Computed properties of Fr4HgP2 (R-3m)

Fr4HgP2 was built from Fr4CdP2 (R-3m; itself a constructed crystal) by replacing Cd by Hg.

Our DFT code relaxed the cell in r2SCAN, with our DFT code's soft PAW datasets, plane waves to 500 eV, Gaussian smearing of 0.1 eV. A copy was also relaxed with the hybrid HSE06 (our DFT code), PBEsol (our DFT code) and the machine-learned potential PET-MAD-S 1.6.

Computing times, on virtual CPUs of a shared AMD EPYC server
Method | k-points | One run
r2SCAN (our DFT code) | 7×7×7 | 2.1 min on 1 CPU
r2SCAN (VASP) | 7×7×7 | not given
PBEsol (our DFT code) | 7×7×7 | 88 s on 1 CPU
TASK (VASP) | 7×7×7 | not given
r2SCAN+SOC (our DFT code) | 7×7×7 | 65 s on 4 CPUs
DD-RSH-CAM (VASP) | 4×4×4 | not given
HSE06 (our DFT code) | 7×7×7 | 66 s on 16 CPUs
PET-MAD-S 1.6 | n/a | under 1 s on 1 CPU
One run is the wall time to compute the 7-atom cell from scratch, at fixed geometry with those k-points, plus any analysis of its bands, orbitals and charges, which differs between methods. One run of DD-RSH-CAM (VASP) leaves out the run for its permittivity.

Spin-orbit coupling is left out of the properties listed below, though the crystal holds Hg. The formation energy's elemental references include orthorhombic P.

The crystal is trigonal (R-3m). Its primitive cell in POSCAR format:
Fr4HgP2
1.0
3.1648 5.4816 0
-3.1648 5.4816 0
0 -3.6544 9.572
P Hg Fr
2 1 4
Direct
0.0836 0.0836 0.2507
0.9164 0.9164 0.7493
0 0 0
0.208 0.208 0.624
0.792 0.792 0.376
0.3805 0.3805 0.1415
0.6195 0.6195 0.8585

Property | r2SCAN | HSE06 | PBEsol | PET-MAD-S 1.6
Band gap (eV) | 0.58 | 0.84 | 0.32 | n/a
Formation energy (eV/atom) | −0.427 | −0.322 | −0.307 | −0.390
Volume per atom (Å³) | 47.45 | 47.74 | 44.69 | 45.12
Bulk modulus (GPa) | 14 | n/a | 14 | 17
Harmonic-mean electron mass (m_e) | 0.250 | 0.243 | 0.227 | n/a
Harmonic-mean hole mass (m_e) | 1.00 | 1.00 | 0.82 | n/a
Shear modulus (GPa) | 6 | n/a | 6 | 7
Debye temperature from elasticity (K) | 93 | n/a | 96 | 100

In r2SCAN the gap is indirect; the valence edge is mainly P p. TASK in the program VASP disagrees on the band gap, giving 2.17 eV. The hybrid DD-RSH-CAM in the program VASP disagrees on the band gap, giving 1.31 eV.

At 0 K, PBEsol finds no imaginary vibration at the zone centre.